Relaxed crystal structures

SrEuCl2F2 (P4/nmm), relaxed in r2SCAN:
{"group": "P4/nmm", "origin": 2, "cell": {"a": 4.106, "c": 13.955}, "sites": [["Sr", "2c", 0.25, 0.25, 0.1506], ["Eu", "2c", 0.25, 0.25, 0.6467], ["Cl", "2c", 0.25, 0.25, 0.4275], ["Cl", "2c", 0.25, 0.25, 0.9271], ["F", "4f", 0.75, 0.25, 0.2512]]}
